Relaxed structures from a DFT study of one Ar atom in borosilicate glass with four B to 15 Si (modelled as Si30B8O72)

They can include metastable forms, forms that only their symmetry keeps from distorting, and reference structures, such as a clean host or a free molecule. Many lattices were held, and may come from another functional. Learned potentials proposed many of the starting structures, and made any amorphous part.

A cell of the film with one added Ar (1 Ar, 8 B, 72 O and 30 Si atoms), relaxed in r2SCAN+rVV10:
111
Lattice="11.5515 0.1572 -0.0974 0.1577 11.8172 0.1142 -0.0971 0.1138 11.9483" pbc="T T T"
O 3.446 4.369 0.209
B 3.487 5.733 0.225
Si 1.057 6.832 0.335
Si 0.162 3.894 0.382
O 7.482 10.198 0.406
B 1.671 10.489 0.38
Si 8.814 11.093 0.412
O 0.349 10.753 0.57
O 6.93 4.695 0.669
O 8.318 0.77 0.856
O 2.534 6.455 0.901
O 5.005 9.657 0.969
O 2.38 9.781 1.309
O 0.18 7.537 1.504
O 9.841 10.405 1.464
B 11.168 10.692 1.604
O 0.252 3.858 1.996
Si 3.819 10.073 1.964
Si 6.809 4.221 2.207
O 3.903 11.677 2.248
Si 7.723 1.238 2.294
O 7.625 2.838 2.406
O 6.222 0.662 2.454
O 5.241 4.121 2.604
O 9.779 6.643 2.882
Si 11.281 7.249 2.91
O 0.195 10.652 2.926
O 7.517 5.324 3.128
Si 4.782 0.559 3.166
O 2.616 4.051 3.186
Si 1.039 4.357 3.33
O 8.713 0.631 3.413
O 4.005 9.298 3.378
O 0.772 5.954 3.517
O 4.177 1.968 3.616
Si 4.097 3.577 3.615
Si 8.872 5.74 3.87
O 11.266 8.493 3.93
Si 11.298 10.082 4.21
O 9.73 4.435 4.304
O 5.086 11.395 4.56
O 0.438 3.63 4.66
O 9.874 10.645 4.726
B 9.098 11.776 4.689
Si 4.472 9.909 4.817
O 4.382 4.1 5.102
B 10.773 4.09 5.128
O 8.454 6.554 5.2
O 0.852 10.243 5.416
O 5.636 9.012 5.479
O 8.387 0.434 5.729
O 3.175 10.018 5.774
B 2.031 10.774 5.813
O 1.889 0.248 6.163
O 6.334 5.33 6.276
O 10.609 4.053 6.48
Si 5.194 4.231 6.483
Si 7.636 6.229 6.563
O 5.889 2.83 6.901
Si 6.415 9.006 6.904
O 7.57 10.12 6.983
O 4.327 0.706 7.097
O 7.165 7.621 7.181
Si 2.743 0.949 7.344
Si 8.181 11.575 7.27
O 2.458 2.54 7.406
O 4.115 4.618 7.626
O 8.611 5.449 7.584
O 1.513 4.973 7.654
Si 10.147 4.983 7.725
Si 5.562 1.511 7.77
O 11.075 6.327 7.822
O 6.887 0.633 7.882
B 0.883 6.12 8.042
O 5.26 9.222 8.013
Si 2.702 3.985 8.097
O 9.45 11.566 8.267
O 1.596 7.172 8.527
O 2.317 0.259 8.741
O 10.319 4.159 9.101
O 1.113 9.753 9.092
O 5.094 1.882 9.268
O 5.379 7.006 9.422
Si 4.917 8.569 9.443
Si 9.801 0.343 9.572
O 11.411 0.359 9.579
Si 1.776 8.361 9.594
O 2.684 3.88 9.703
Si 1.413 11.231 9.714
O 9.313 1.857 9.807
O 3.348 8.67 9.761
Si 9.483 3.39 10.25
O 5.585 4.84 10.308
O 8.011 4.015 10.375
B 5.102 6.106 10.397
O 5.801 9.362 10.521
Ar 8.873 7.489 10.741
Si 5.038 1.56 10.849
O 9.329 11.269 10.874
O 1.097 7.933 11.011
Si 2.71 3.33 11.217
Si 6.649 4.036 11.213
O 2.137 11.014 11.159
O 5.497 11.849 11.323
O 3.563 1.974 11.368
O 6.127 2.538 11.545
O 4.32 6.536 11.453
O 1.205 3.041 11.708
O 10.215 3.584 11.687
O 0.261 5.546 11.815
Si 5.884 10.344 11.779

A cell of the film with one added Ar (1 Ar, 8 B, 72 O and 30 Si atoms), relaxed in r2SCAN+rVV10:
111
Lattice="11.5515 0.1572 -0.0974 0.1577 11.8172 0.1142 -0.0971 0.1138 11.9483" pbc="T T T"
O 3.442 4.369 0.21
B 3.49 5.732 0.228
Si 1.056 6.828 0.344
Si 0.159 3.887 0.387
O 7.494 10.225 0.355
B 1.683 10.503 0.37
Si 8.826 11.116 0.385
O 0.36 10.759 0.562
O 6.925 4.682 0.669
O 8.325 0.787 0.842
O 2.538 6.458 0.9
O 5.033 9.693 1.005
O 2.4 9.8 1.297
O 9.845 10.419 1.438
O 0.187 7.53 1.522
B 11.174 10.686 1.59
O 0.246 3.844 2.001
Si 3.825 10.091 1.981
Si 6.806 4.215 2.209
Si 7.735 1.236 2.287
O 3.902 11.692 2.284
O 7.624 2.834 2.411
O 6.237 0.65 2.453
O 5.239 4.115 2.606
O 9.802 6.602 2.895
Si 11.295 7.228 2.926
O 0.198 10.617 2.914
O 7.517 5.319 3.128
Si 4.808 0.553 3.191
O 2.613 4.004 3.183
Ar 7.536 8.911 3.155
Si 1.04 4.333 3.334
O 8.738 0.628 3.394
O 3.991 9.301 3.391
O 0.795 5.935 3.523
Si 4.103 3.569 3.625
O 4.225 1.963 3.668
Si 8.877 5.711 3.878
O 11.263 8.471 3.949
Si 11.299 10.066 4.206
O 9.718 4.394 4.307
O 5.125 11.37 4.569
O 0.432 3.61 4.663
O 9.882 10.644 4.723
B 9.105 11.772 4.674
Si 4.466 9.904 4.831
O 4.368 4.135 5.101
B 10.767 4.065 5.131
O 8.47 6.526 5.21
O 0.853 10.242 5.407
O 5.589 8.978 5.517
O 8.375 0.431 5.704
O 3.171 10.047 5.784
B 2.021 10.791 5.808
O 1.866 0.267 6.153
O 6.325 5.346 6.284
O 10.604 4.041 6.484
Si 5.184 4.247 6.482
Si 7.638 6.226 6.571
O 5.88 2.841 6.883
Si 6.406 9.001 6.918
O 7.552 10.127 6.965
O 4.316 0.722 7.069
O 7.181 7.626 7.183
Si 8.169 11.58 7.249
Si 2.734 0.958 7.33
O 2.445 2.548 7.409
O 4.108 4.623 7.63
O 1.506 4.982 7.644
O 8.603 5.436 7.593
Si 5.553 1.52 7.748
Si 10.144 4.981 7.722
O 11.064 6.332 7.799
O 6.878 0.643 7.859
B 0.872 6.127 8.029
O 5.27 9.226 8.042
Si 2.692 3.994 8.096
O 9.443 11.576 8.242
O 1.578 7.177 8.524
O 2.325 0.251 8.723
O 10.33 4.176 9.108
O 1.104 9.754 9.097
O 5.082 1.887 9.247
O 5.366 6.993 9.417
Si 9.807 0.359 9.54
O 11.417 0.375 9.545
Si 4.906 8.557 9.457
Si 1.762 8.359 9.598
O 2.67 3.894 9.704
Si 1.416 11.237 9.702
O 9.315 1.871 9.775
O 3.334 8.658 9.765
Si 9.487 3.396 10.245
O 5.581 4.83 10.307
O 8.016 4.023 10.377
B 5.1 6.096 10.397
O 5.776 9.333 10.553
Si 5.031 1.56 10.827
O 9.35 11.291 10.852
O 1.085 7.928 11.016
O 2.141 11.03 11.146
Si 2.705 3.334 11.214
Si 6.65 4.028 11.209
O 5.477 11.846 11.294
O 3.561 1.981 11.354
O 6.131 2.526 11.525
O 4.328 6.53 11.459
O 1.204 3.038 11.71
O 10.215 3.573 11.686
O 0.256 5.543 11.83
Si 5.881 10.354 11.776

A cell of the film with one added Ar (1 Ar, 8 B, 72 O and 30 Si atoms), relaxed in r2SCAN+rVV10:
111
Lattice="11.5515 0.1572 -0.0974 0.1577 11.8172 0.1142 -0.0971 0.1138 11.9483" pbc="T T T"
O 3.409 4.383 0.245
B 3.458 5.747 0.249
Si 1.029 6.851 0.345
Si 0.143 3.904 0.385
O 7.461 10.208 0.418
B 1.648 10.476 0.388
Si 8.792 11.105 0.422
O 0.33 10.754 0.581
O 6.916 4.695 0.677
O 8.304 0.785 0.864
O 2.506 6.479 0.915
O 4.983 9.626 0.965
O 2.351 9.747 1.307
O 0.143 7.568 1.5
O 9.82 10.42 1.476
B 11.147 10.707 1.615
O 0.25 3.85 1.998
Si 3.793 10.053 1.952
Si 6.788 4.232 2.217
O 3.866 11.663 2.194
Si 7.684 1.247 2.292
O 6.172 0.688 2.399
O 7.598 2.846 2.427
O 5.221 4.149 2.614
O 9.732 6.687 2.878
Si 11.239 7.28 2.903
O 0.171 10.68 2.936
Si 4.729 0.576 3.103
O 7.495 5.339 3.132
O 2.601 4.125 3.215
Si 1.015 4.382 3.332
O 8.638 0.619 3.43
O 3.986 9.316 3.385
O 4.088 1.979 3.509
O 0.716 5.973 3.499
Si 4.07 3.584 3.603
Si 8.848 5.766 3.869
O 11.242 8.517 3.931
Si 11.278 10.106 4.218
O 9.722 4.47 4.292
O 5.05 11.445 4.519
O 0.423 3.656 4.668
O 9.855 10.665 4.742
B 9.048 11.774 4.705
Si 4.455 9.96 4.809
O 4.391 3.999 5.115
B 10.755 4.117 5.127
O 8.43 6.57 5.205
O 0.842 10.253 5.418
Ar 3.022 6.919 5.482
O 5.63 9.083 5.476
O 8.331 0.418 5.748
O 3.169 10.084 5.777
B 2.007 10.809 5.821
O 1.838 0.275 6.191
O 6.327 5.295 6.253
O 10.578 4.072 6.477
Si 5.194 4.193 6.491
Si 7.604 6.223 6.557
Si 6.384 9.012 6.911
O 5.906 2.814 6.95
O 7.573 10.087 7.03
O 4.297 0.72 7.097
O 7.088 7.601 7.167
Si 8.156 11.558 7.297
Si 2.715 0.962 7.363
O 2.428 2.549 7.439
O 4.108 4.606 7.619
O 8.588 5.47 7.588
O 1.497 4.976 7.69
Si 10.122 4.998 7.726
Si 5.54 1.492 7.797
O 11.058 6.337 7.826
O 6.847 0.589 7.918
O 5.221 9.22 8.013
Si 2.696 3.994 8.118
B 0.865 6.126 8.059
O 9.438 11.579 8.277
O 1.577 7.182 8.538
O 2.305 0.265 8.762
O 10.294 4.171 9.101
O 1.097 9.763 9.094
O 5.055 1.863 9.288
O 5.351 7.008 9.44
Si 4.895 8.573 9.451
Si 9.785 0.353 9.584
O 11.395 0.365 9.595
Si 1.756 8.371 9.603
O 2.704 3.902 9.725
Si 1.397 11.237 9.727
O 9.296 1.867 9.816
O 3.327 8.675 9.78
Si 9.462 3.401 10.254
O 5.556 4.842 10.327
O 7.989 4.026 10.378
B 5.075 6.109 10.417
O 5.79 9.373 10.514
Si 5.013 1.558 10.872
O 9.307 11.28 10.884
O 1.07 7.945 11.015
Si 2.697 3.344 11.237
Si 6.629 4.038 11.22
O 2.118 11.008 11.171
O 3.547 1.988 11.401
O 5.465 11.847 11.352
O 6.115 2.537 11.549
O 4.295 6.54 11.473
O 1.181 3.055 11.693
O 10.194 3.598 11.691
O 0.236 5.562 11.833
Si 5.863 10.34 11.787

A cell of the film with one added Ar (1 Ar, 8 B, 72 O and 30 Si atoms), relaxed in r2SCAN+rVV10:
111
Lattice="11.5515 0.1572 -0.0974 0.1577 11.8172 0.1142 -0.0971 0.1138 11.9483" pbc="T T T"
O 3.441 4.364 0.195
B 3.49 5.727 0.221
Si 1.05 6.822 0.317
Si 0.166 3.883 0.37
O 7.463 10.189 0.419
B 1.661 10.498 0.365
Si 8.809 11.062 0.407
O 0.332 10.741 0.538
O 6.95 4.708 0.666
O 8.332 0.75 0.838
O 2.529 6.449 0.882
O 4.971 9.662 0.907
O 2.366 9.804 1.306
O 0.182 7.537 1.485
O 9.838 10.38 1.46
B 11.163 10.684 1.58
Si 3.818 10.086 1.935
O 0.285 3.849 1.984
Si 6.836 4.222 2.201
O 3.919 11.687 2.234
Si 7.739 1.239 2.27
O 6.233 0.675 2.437
O 7.658 2.839 2.372
O 5.27 4.11 2.597
O 9.802 6.645 2.882
Si 11.303 7.253 2.897
O 0.201 10.665 2.893
O 7.545 5.315 3.133
Si 4.799 0.562 3.159
O 2.645 4.053 3.177
Si 1.067 4.359 3.316
O 4.027 9.298 3.338
O 8.717 0.647 3.404
O 0.797 5.957 3.497
O 4.2 1.968 3.632
Si 4.124 3.579 3.612
Si 8.901 5.737 3.871
O 11.303 8.503 3.909
Si 11.309 10.096 4.177
O 9.76 4.434 4.304
O 5.108 11.383 4.541
O 0.471 3.636 4.651
O 9.873 10.641 4.676
B 9.099 11.771 4.668
Si 4.481 9.9 4.784
O 4.413 4.13 5.09
B 10.808 4.091 5.124
O 8.496 6.556 5.202
O 0.853 10.294 5.381
O 5.628 8.988 5.454
O 8.389 0.406 5.717
O 3.173 10.013 5.725
B 2.045 10.792 5.776
O 1.927 0.259 6.141
O 6.408 5.293 6.273
O 10.648 4.047 6.477
Si 5.243 4.22 6.466
Si 7.684 6.226 6.567
O 5.899 2.793 6.85
Si 6.393 8.986 6.887
O 7.513 10.132 6.983
O 4.355 0.661 7.123
Ar 10.319 8.823 7.142
O 7.173 7.615 7.164
Si 2.772 0.942 7.335
Si 8.172 11.566 7.263
O 2.53 2.54 7.38
O 4.195 4.61 7.633
O 1.609 4.983 7.583
O 8.673 5.472 7.595
Si 5.58 1.505 7.765
Si 10.182 4.928 7.753
O 6.913 0.648 7.895
O 11.149 6.221 7.958
O 5.222 9.171 7.984
Si 2.769 3.985 8.072
B 0.956 6.08 8.062
O 9.441 11.553 8.261
O 1.651 7.16 8.518
O 2.301 0.279 8.729
O 10.31 4.036 9.087
O 1.154 9.745 9.075
O 5.119 1.917 9.256
O 5.401 6.999 9.44
Si 4.927 8.557 9.44
Si 9.786 0.295 9.58
O 11.396 0.325 9.567
Si 1.801 8.35 9.591
O 2.697 3.891 9.679
Si 1.415 11.229 9.701
O 3.367 8.656 9.803
O 9.276 1.791 9.877
Si 9.473 3.331 10.272
O 5.591 4.831 10.316
O 8.017 3.996 10.378
B 5.118 6.1 10.413
O 5.832 9.383 10.475
Si 5.048 1.571 10.834
O 9.32 11.193 10.864
O 1.089 7.92 10.99
O 2.136 11.026 11.149
Si 2.713 3.331 11.19
Si 6.657 4.032 11.219
O 3.565 1.976 11.339
O 5.512 11.858 11.29
O 4.341 6.528 11.472
O 6.127 2.539 11.561
O 1.205 3.041 11.67
O 10.215 3.559 11.7
Si 5.883 10.35 11.748
O 0.247 5.538 11.804

A cell of the film (8 B, 72 O and 30 Si atoms), relaxed in r2SCAN+rVV10:
110
Lattice="11.5515 0.1572 -0.0974 0.1577 11.8172 0.1142 -0.0971 0.1138 11.9483" pbc="T T T"
O 3.452 4.369 0.208
B 3.49 5.733 0.224
Si 1.059 6.83 0.336
Si 0.164 3.893 0.383
O 7.481 10.2 0.405
B 1.668 10.499 0.382
Si 8.812 11.097 0.411
O 0.346 10.764 0.572
O 6.928 4.697 0.671
O 8.314 0.774 0.854
O 2.537 6.452 0.901
O 5.001 9.671 0.968
O 2.378 9.793 1.311
O 0.183 7.535 1.505
O 9.84 10.412 1.465
B 11.166 10.699 1.606
O 0.251 3.859 1.998
Si 3.817 10.084 1.966
Si 6.81 4.221 2.209
Si 7.724 1.24 2.293
O 3.901 11.687 2.257
O 7.63 2.84 2.406
O 6.221 0.669 2.456
O 5.243 4.117 2.606
O 9.783 6.642 2.885
Si 11.285 7.249 2.911
O 0.193 10.656 2.928
O 7.518 5.324 3.13
Si 4.784 0.564 3.175
O 2.617 4.047 3.183
Si 1.041 4.358 3.33
O 8.713 0.628 3.41
O 4.006 9.304 3.377
O 0.777 5.955 3.518
O 4.183 1.971 3.636
Si 4.099 3.58 3.619
Si 8.875 5.738 3.872
O 11.268 8.494 3.929
Si 11.298 10.083 4.21
O 9.733 4.433 4.304
O 5.093 11.394 4.563
O 0.442 3.632 4.662
O 9.873 10.644 4.727
B 9.098 11.775 4.687
Si 4.473 9.91 4.817
O 4.378 4.12 5.101
B 10.777 4.091 5.129
O 8.457 6.552 5.202
O 0.852 10.244 5.417
O 5.633 9.008 5.479
O 8.389 0.437 5.726
O 3.175 10.022 5.773
B 2.03 10.776 5.812
O 1.887 0.25 6.162
O 6.336 5.332 6.283
O 10.612 4.055 6.481
Si 5.192 4.236 6.483
Si 7.639 6.23 6.566
O 5.881 2.829 6.889
Si 6.415 9.007 6.903
O 7.567 10.125 6.977
O 4.324 0.704 7.098
O 7.17 7.625 7.18
Si 2.74 0.951 7.343
Si 8.179 11.578 7.266
O 2.458 2.543 7.405
O 4.117 4.62 7.629
O 8.614 5.45 7.586
O 1.515 4.976 7.655
Si 10.149 4.983 7.726
Si 5.559 1.513 7.764
O 11.076 6.328 7.825
O 6.886 0.638 7.877
B 0.885 6.122 8.044
O 5.262 9.225 8.012
Si 2.703 3.987 8.098
O 9.446 11.568 8.266
O 1.597 7.176 8.527
O 2.312 0.263 8.74
O 10.323 4.157 9.101
O 1.11 9.756 9.095
O 5.094 1.89 9.262
O 5.375 7.008 9.418
Si 4.916 8.571 9.441
Si 9.796 0.346 9.571
O 11.407 0.363 9.577
Si 1.776 8.364 9.595
O 2.683 3.88 9.704
Si 1.409 11.236 9.714
O 9.305 1.859 9.806
O 3.347 8.675 9.759
Si 9.485 3.391 10.251
O 5.587 4.844 10.307
O 8.018 4.028 10.38
B 5.101 6.108 10.394
O 5.799 9.361 10.522
Si 5.043 1.564 10.842
O 9.327 11.272 10.874
O 1.1 7.932 11.012
Si 2.714 3.33 11.218
Si 6.652 4.041 11.212
O 2.133 11.021 11.159
O 5.504 11.853 11.313
O 3.569 1.975 11.367
O 4.318 6.538 11.449
O 6.133 2.54 11.538
O 1.211 3.041 11.714
O 10.221 3.578 11.686
O 0.261 5.546 11.816
Si 5.884 10.349 11.776

A cell of the film (8 B, 72 O and 30 Si atoms), relaxed in r2SCAN+rVV10:
110
Lattice="11.9836 0.0909 0.2505 0.0905 11.5842 0.0179 0.25 0.0179 11.8101" pbc="T T T"
Si 0.658 1.62 0.222
O 10.351 5.908 0.228
Si 3.218 8.203 0.155
Si 0.989 10.218 0.184
Si 10.079 10.125 0.287
O 11.036 1.859 0.386
O 6.674 7.897 0.52
O 8.898 2.771 0.563
O 1.073 0.142 0.724
O 2.247 9.373 0.693
O 11.53 9.728 0.93
B 10.06 2.388 1.177
O 1.28 2.732 1.192
Si 8.105 8.115 1.193
O 9.291 11.109 1.327
O 3.481 7.177 1.383
B 9.887 6.075 1.491
O 8.707 6.725 1.749
O 7.939 9.136 2.442
O 10.279 2.557 2.503
O 3.524 2.92 2.514
O 10.608 5.537 2.495
Si 1.908 2.997 2.642
Si 8.709 10.528 2.748
Si 3.618 7.39 2.984
O 5.878 3.914 3.063
O 1.481 4.498 3.091
O 3.361 8.941 3.335
O 5.444 1.315 3.403
O 7.7 11.549 3.447
Si 4.807 2.776 3.475
O 5.098 6.967 3.502
O 1.391 1.914 3.717
O 8.073 3.328 3.702
B 7.069 4.241 3.669
O 2.481 6.542 3.741
O 9.945 10.233 3.716
Si 9.649 3.041 3.911
B 10.713 5.518 3.855
B 2.106 5.272 4.032
O 0.31 11.16 3.979
O 5.383 10.397 4.147
Si 6.205 0.147 4.191
O 7.182 5.461 4.274
O 2.942 11.372 4.258
Si 3.828 10.029 4.415
Si 1.426 0.507 4.489
O 10.404 4.355 4.506
O 11.177 6.61 4.524
Si 5.931 6.391 4.767
O 9.894 1.809 4.901
Si 11.012 10.513 4.877
O 4.378 3.022 5.016
O 2.415 4.741 5.256
O 11.488 9.086 5.467
O 4.925 5.526 5.692
O 6.556 7.571 5.664
Si 10.792 7.643 5.702
O 9.186 7.824 5.682
O 6.47 0.477 5.766
Si 3.863 4.315 5.84
O 3.661 9.407 5.905
O 1.198 0.746 6.065
B 9.819 1.108 6.064
O 10.343 11.393 6.082
Si 7.821 8.197 6.447
O 7.629 9.797 6.493
Si 6.746 11.033 7.045
O 11.327 7.086 7.114
O 9.332 1.7 7.189
O 3.728 3.866 7.354
Si 3.869 9.851 7.453
Si 1.47 0.445 7.619
O 5.334 10.513 7.62
O 2.747 10.949 7.827
O 7.941 7.656 7.959
O 7.433 0.213 8.22
O 7.168 2.842 8.23
O 1.901 1.867 8.25
O 1.529 7.227 8.338
Si 8.235 1.612 8.362
O 3.758 8.57 8.423
Si 11.911 7.456 8.566
O 12.182 11.532 8.557
O 6.878 5.41 8.728
Si 3.714 4.354 8.882
O 3.744 5.959 8.91
O 11.515 8.981 8.949
Si 2.945 7.344 9.095
Si 7.491 6.812 9.242
Si 6.608 3.924 9.305
B 1.909 2.464 9.473
O 2.431 3.719 9.636
O 5.036 3.758 9.596
O 11.31 6.382 9.6
Si 11.861 10.394 9.653
O 8.941 1.769 9.822
O 6.364 7.662 10.035
O 9.955 4.177 10.223
O 8.75 6.537 10.216
O 1.191 10.177 10.364
O 1.419 1.776 10.525
Si 10.145 5.767 10.504
O 10.606 10.779 10.63
O 7.404 3.704 10.701
O 2.75 7.529 10.693
Si 8.901 3.073 10.796
B 6.083 8.127 11.283
O 4.905 8.793 11.494
O 9.414 8.809 11.96

A cell of the film with one added Ar (1 Ar, 8 B, 72 O and 30 Si atoms), relaxed in r2SCAN+rVV10:
111
Lattice="11.9836 0.0909 0.2505 0.0905 11.5842 0.0179 0.25 0.0179 11.8101" pbc="T T T"
Si 0.661 1.62 0.222
O 10.354 5.904 0.227
Si 3.217 8.2 0.157
Si 0.991 10.219 0.184
Si 10.081 10.125 0.288
O 11.039 1.856 0.387
O 6.676 7.895 0.521
O 8.899 2.766 0.563
O 1.077 0.142 0.725
O 2.25 9.374 0.693
O 11.532 9.729 0.93
B 10.063 2.386 1.177
O 1.282 2.733 1.191
Si 8.107 8.114 1.193
O 9.291 11.108 1.327
O 3.476 7.174 1.386
B 9.892 6.075 1.49
O 8.71 6.724 1.747
O 7.942 9.133 2.442
O 10.283 2.561 2.502
O 3.526 2.917 2.51
O 10.616 5.542 2.494
Si 1.91 2.996 2.64
Si 8.71 10.527 2.748
Si 3.615 7.389 2.986
O 5.88 3.912 3.06
O 1.485 4.497 3.091
O 3.358 8.94 3.338
O 5.444 1.311 3.399
O 7.7 11.546 3.447
Si 4.809 2.773 3.472
O 5.096 6.966 3.502
O 1.393 1.914 3.716
O 8.076 3.33 3.698
B 7.07 4.241 3.665
O 2.482 6.54 3.748
O 9.945 10.234 3.717
Si 9.652 3.045 3.909
B 10.717 5.522 3.854
B 2.108 5.269 4.035
O 0.309 11.161 3.981
O 5.382 10.394 4.145
Si 6.204 0.144 4.19
O 7.182 5.462 4.269
O 2.942 11.371 4.259
Si 3.827 10.028 4.416
Si 1.426 0.507 4.489
O 10.405 4.36 4.505
O 11.18 6.614 4.525
Si 5.931 6.389 4.766
O 9.896 1.814 4.902
Si 11.011 10.516 4.879
O 4.38 3.018 5.014
O 2.416 4.735 5.258
O 11.486 9.09 5.472
O 4.927 5.521 5.69
O 6.556 7.568 5.665
Si 10.791 7.645 5.703
O 9.185 7.824 5.681
O 6.467 0.474 5.765
Si 3.866 4.31 5.84
O 3.661 9.407 5.907
O 1.199 0.747 6.065
B 9.817 1.113 6.064
O 10.34 11.397 6.082
Si 7.821 8.196 6.446
O 7.627 9.795 6.492
Si 6.744 11.032 7.044
O 11.324 7.087 7.115
O 9.326 1.704 7.187
O 3.734 3.863 7.356
Si 3.869 9.851 7.456
Si 1.47 0.445 7.619
O 5.333 10.513 7.623
O 2.746 10.949 7.829
O 7.942 7.655 7.958
O 7.432 0.211 8.219
O 1.901 1.867 8.25
O 7.162 2.839 8.234
O 1.528 7.23 8.337
Si 8.231 1.611 8.363
O 3.757 8.571 8.426
Si 11.91 7.456 8.567
O 12.182 11.532 8.557
O 6.881 5.409 8.73
Si 3.714 4.354 8.881
O 3.741 5.959 8.906
O 11.514 8.981 8.952
Si 2.944 7.344 9.095
Si 7.494 6.811 9.243
Si 6.606 3.923 9.309
B 1.911 2.463 9.473
O 2.432 3.719 9.636
O 5.035 3.764 9.602
O 11.312 6.38 9.599
Si 11.861 10.395 9.653
O 8.939 1.767 9.822
O 6.367 7.662 10.035
O 9.954 4.174 10.223
O 8.752 6.537 10.216
O 1.192 10.178 10.364
O 1.421 1.774 10.524
Si 10.146 5.764 10.503
O 10.607 10.78 10.631
O 7.404 3.702 10.705
O 2.748 7.526 10.694
Si 8.9 3.07 10.797
B 6.085 8.124 11.284
Ar 5.034 0.727 11.364
O 4.906 8.787 11.495
O 9.416 8.809 11.96

A cell of the film with one added Ar (1 Ar, 8 B, 72 O and 30 Si atoms), relaxed in r2SCAN+rVV10:
111
Lattice="11.9836 0.0909 0.2505 0.0905 11.5842 0.0179 0.25 0.0179 11.8101" pbc="T T T"
Si 0.623 1.631 0.227
O 10.35 5.897 0.237
Si 3.215 8.266 0.152
Si 0.965 10.232 0.188
Si 10.072 10.098 0.264
O 11.011 1.931 0.366
Ar 4.797 4.848 0.39
O 6.645 7.924 0.525
O 8.854 2.789 0.551
O 2.26 9.446 0.695
O 0.974 0.148 0.757
O 11.52 9.682 0.902
B 10.02 2.413 1.166
O 1.289 2.72 1.191
Si 8.088 8.109 1.183
O 9.295 11.093 1.303
O 3.481 7.27 1.397
B 9.855 6.056 1.49
O 8.669 6.704 1.722
O 7.96 9.124 2.442
O 10.226 2.544 2.498
O 10.548 5.509 2.509
O 3.508 2.894 2.572
Si 1.89 2.998 2.647
Si 8.729 10.52 2.735
O 1.461 4.52 3.022
Si 3.588 7.447 2.998
O 5.842 3.914 3.146
O 5.459 1.317 3.439
O 3.331 8.992 3.365
O 7.719 11.537 3.443
Si 4.785 2.758 3.542
O 5.052 6.995 3.545
O 1.348 1.933 3.733
O 8.047 3.33 3.75
B 7.046 4.247 3.714
O 2.414 6.59 3.687
O 9.985 10.235 3.682
Si 9.623 3.015 3.921
B 10.689 5.481 3.863
B 2.074 5.308 3.958
O 0.364 11.132 3.989
Si 6.23 0.139 4.201
O 5.399 10.395 4.15
O 7.167 5.487 4.279
O 2.981 11.432 4.288
Si 3.839 10.067 4.436
Si 1.44 0.526 4.506
O 10.402 4.314 4.516
O 11.168 6.568 4.53
Si 5.909 6.402 4.787
O 9.875 1.764 4.887
Si 11.052 10.481 4.851
O 4.341 3.003 5.082
O 2.4 4.767 5.167
O 11.508 9.045 5.429
O 4.912 5.517 5.706
O 6.551 7.566 5.696
Si 10.8 7.616 5.699
O 9.193 7.81 5.691
O 6.492 0.466 5.776
Si 3.808 4.339 5.827
O 3.678 9.432 5.92
O 1.212 0.764 6.082
B 9.862 1.064 6.054
O 10.387 11.352 6.061
Si 7.831 8.19 6.459
O 7.643 9.79 6.497
O 11.348 7.076 7.113
Si 6.765 11.027 7.057
O 9.431 1.649 7.202
O 3.53 3.974 7.339
Si 3.885 9.85 7.474
Si 1.49 0.451 7.634
O 5.354 10.509 7.646
O 2.759 10.945 7.847
O 7.964 7.668 7.977
O 7.28 2.855 8.141
O 7.466 0.216 8.216
Si 8.302 1.597 8.342
O 1.94 1.862 8.277
O 1.554 7.162 8.348
O 3.762 8.551 8.422
Si 11.939 7.44 8.565
O 12.192 11.544 8.557
O 6.888 5.418 8.688
Si 3.708 4.349 8.881
O 11.579 8.978 8.931
O 3.783 5.949 9.027
Si 2.958 7.333 9.124
Si 6.648 3.905 9.204
Si 7.495 6.807 9.243
O 5.075 3.664 9.398
B 1.941 2.441 9.509
O 11.303 6.397 9.609
Si 11.878 10.397 9.643
O 2.488 3.681 9.711
O 8.975 1.757 9.816
O 6.363 7.651 10.035
O 9.963 4.177 10.217
O 8.739 6.518 10.231
O 1.197 10.208 10.369
O 1.409 1.746 10.536
Si 10.145 5.765 10.51
O 7.402 3.68 10.623
O 10.604 10.753 10.607
O 2.722 7.58 10.71
Si 8.901 3.071 10.773
B 6.072 8.141 11.27
O 4.901 8.828 11.453
O 9.394 8.792 11.939
